Relaxed point defects in NiHf6Te8 (R-3)

Each is one defect in a periodic cell, named by the atoms that it adds and removes. Nearby atoms may have rearranged, and its site needn't be the most stable one. Unless it was free, the lattice is the bulk crystal's, which may come from another functional.

One Ni vacancy (Hf24Ni3Te32), relaxed in r2SCAN:
59
Lattice="0 0 -13.0416 -11.3821 6.5715 -4.3472 0 13.143 4.3472" pbc="T T T"
Hf -9.406 6.833 -16.143
Te -7.188 6.787 -14.27
Te -11.361 13.102 -12.342
Te -3.79 7.027 -11.929
Te -9.104 9.611 -11.929
Hf -1.214 1.581 -11.796
Te -9.337 16.937 -11.848
Hf -6.511 8.097 -11.619
Hf -6.798 11.422 -11.584
Hf -3.745 10.067 -11.51
Hf -4.89 5.027 -10.152
Hf -10.591 14.933 -10.226
Hf -10.268 11.552 -10.117
Te -2.284 3.525 -9.923
Te -1.383 9.983 -9.888
Te -7.611 6.119 -9.807
Te -7.98 13.374 -9.807
Te 0 0 -9.75
Te -5.716 9.818 -9.394
Ni -5.691 3.286 -8.694
Te -5.737 16.431 -7.995
Te -4.19 6.347 -7.582
Te -9.889 16.222 -7.582
Te -9.472 10.311 -7.466
Te -3.428 12.761 -7.501
Hf -0.762 11.301 -7.449
Hf -3.756 3.455 -7.272
Hf -6.846 4.866 -7.163
Hf -9.474 13.319 -7.237
Hf -4.537 14.849 -5.879
Hf -1.908 6.395 -5.805
Hf -7.626 16.259 -5.77
Hf -10.621 8.414 -5.593
Te -1.91 9.403 -5.576
Te -1.493 3.492 -5.46
Te -7.954 6.954 -5.541
Te -7.192 13.367 -5.459
Te -5.645 3.283 -5.047
Ni 0 6.571 -4.347
Te -5.666 9.896 -3.648
Te 0 0 -3.292
Te -3.402 6.341 -3.235
Te -9.999 9.731 -3.154
Te -3.771 13.596 -3.234
Te -9.098 16.19 -3.118
Hf -1.114 8.162 -2.924
Hf -6.493 14.688 -2.89
Hf -0.791 4.782 -2.816
Hf -4.584 8.293 -1.457
Hf -7.637 9.647 -1.532
Hf -4.871 11.618 -1.423
Te -2.045 2.777 -1.194
Hf -10.168 18.134 -1.246
Te -2.278 10.104 -1.113
Te -7.592 12.688 -1.112
Te -0.021 6.613 -0.699
Ni -5.691 9.857 0
Te -4.194 12.927 1.229
Hf -1.976 12.882 3.101
